Relaxed structures from a DFT study of the aqueous equilibrium [Ni(H2O)6]²⁺ + C2H2N3⁻ ⇌ [Ni(C2H2N3)(H2O)5]⁺ + H2O; ligand, in any protonation state: 1,2,3-triazole

They can include metastable forms and fragments. Learned potentials proposed many of the starting structures.

A dissolved species (2 C, 12 H, 3 N, 1 Ni and 5 O atoms, charge +1, triplet), relaxed in B3LYP-D4 in a continuum of water:
23
pbc="F F F"
Ni -0.661 0.618 0.102
C 2.1 -2.387 0.409
C 2.358 -1.957 -0.896
N 1.508 -0.945 -1.162
N 0.775 -0.776 -0.07
N 1.101 -1.624 0.896
H 2.564 -3.176 0.998
H 3.083 -2.31 -1.626
O 0.632 2.069 0.934
O -2.178 2.046 0.309
O -0.079 1.225 -1.84
O -2.167 -0.623 -0.714
O -1.005 -0.203 2.022
H 1.099 2.576 0.249
H 1.335 1.675 1.477
H -2.83 2.04 -0.411
H -1.861 2.962 0.361
H -0.768 1.13 -2.516
H 0.595 0.531 -2.041
H -2.682 -1.079 -0.028
H -1.803 -1.333 -1.267
H -0.84 0.41 2.756
H -0.276 -0.869 2.057

A dissolved species (2 C, 12 H, 3 N, 1 Ni and 5 O atoms, charge +1, triplet), relaxed in B3LYP-D4 in a continuum of water:
23
pbc="F F F"
Ni 0.106 0.884 -0.155
C -0.509 -3.161 -0.171
C 0.128 -3.022 1.065
N 0.395 -1.712 1.237
N -0.06 -1.094 0.155
N -0.609 -1.932 -0.714
H -0.885 -4.049 -0.676
H 0.396 -3.769 1.81
O 1.142 0.923 1.692
O -1.766 1.305 0.731
O 1.988 0.737 -1.111
O -0.813 0.503 -2.024
O 0.255 2.955 -0.415
H 0.711 1.444 2.388
H 1.046 -0.022 1.962
H -2.178 0.516 1.119
H -1.72 1.948 1.457
H 2.649 0.287 -0.559
H 1.951 0.22 -1.932
H -1.684 0.919 -2.133
H -0.987 -0.465 -1.934
H 0.981 3.21 -1.007
H -0.538 3.375 -0.786

A dissolved species with 12 outer waters (2 C, 36 H, 3 N, 1 Ni and 17 O atoms, charge +1, triplet), relaxed in B3LYP-D4 in a continuum of water:
59
pbc="F F F"
Ni 0.11 -0.581 0.012
C -0.565 -4.604 0.697
C 0.757 -4.513 1.129
N 1.144 -3.231 0.969
N 0.106 -2.575 0.464
N -0.939 -3.373 0.289
H -1.244 -5.453 0.664
H 1.429 -5.272 1.525
O 1.63 -0.372 1.501
O -1.369 -0.076 1.462
O 1.688 -0.698 -1.363
O -1.371 -1.048 -1.428
O 0.052 1.451 -0.541
H 1.247 0.067 2.308
H 1.818 -1.294 1.758
H -2.039 -0.803 1.615
H -0.95 0.161 2.318
H 2.375 -1.371 -1.135
H 1.368 -0.875 -2.276
H -2.168 -0.454 -1.468
H -1.695 -1.933 -1.176
H 0.122 1.603 -1.52
H -0.781 1.892 -0.259
O 1.083 3.429 2.766
H 1.5 3.347 1.873
H 0.369 4.074 2.654
O 2.186 2.988 0.257
H 1.413 2.427 0.005
H 2.897 2.331 0.452
O 0.445 1.99 -3.17
H -0.188 2.611 -3.561
H 1.28 2.509 -3.026
O 0.25 -0.746 -3.719
H -0.458 -0.944 -3.07
H 0.323 0.233 -3.682
O -5.091 -1.273 -0.197
H -4.625 -0.554 -0.685
H -5.845 -0.843 0.232
O -2.42 2.171 0.41
H -2.745 2.878 0.987
H -2.194 1.402 0.989
O 2.722 3.299 -2.467
H 2.593 3.306 -1.488
H 2.783 4.232 -2.724
O 3.477 -2.511 -0.381
H 4.112 -2.027 0.17
H 2.763 -2.8 0.243
O 3.957 0.922 0.776
H 4.241 0.578 -0.085
H 3.176 0.372 1.021
O 0.293 0.929 3.413
H 0.426 0.775 4.36
H 0.538 1.878 3.24
O -3.113 -2.078 1.56
H -2.511 -2.635 1.015
H -3.847 -1.815 0.954
O -3.516 0.583 -1.481
H -3.749 1.006 -2.321
H -3.247 1.309 -0.865
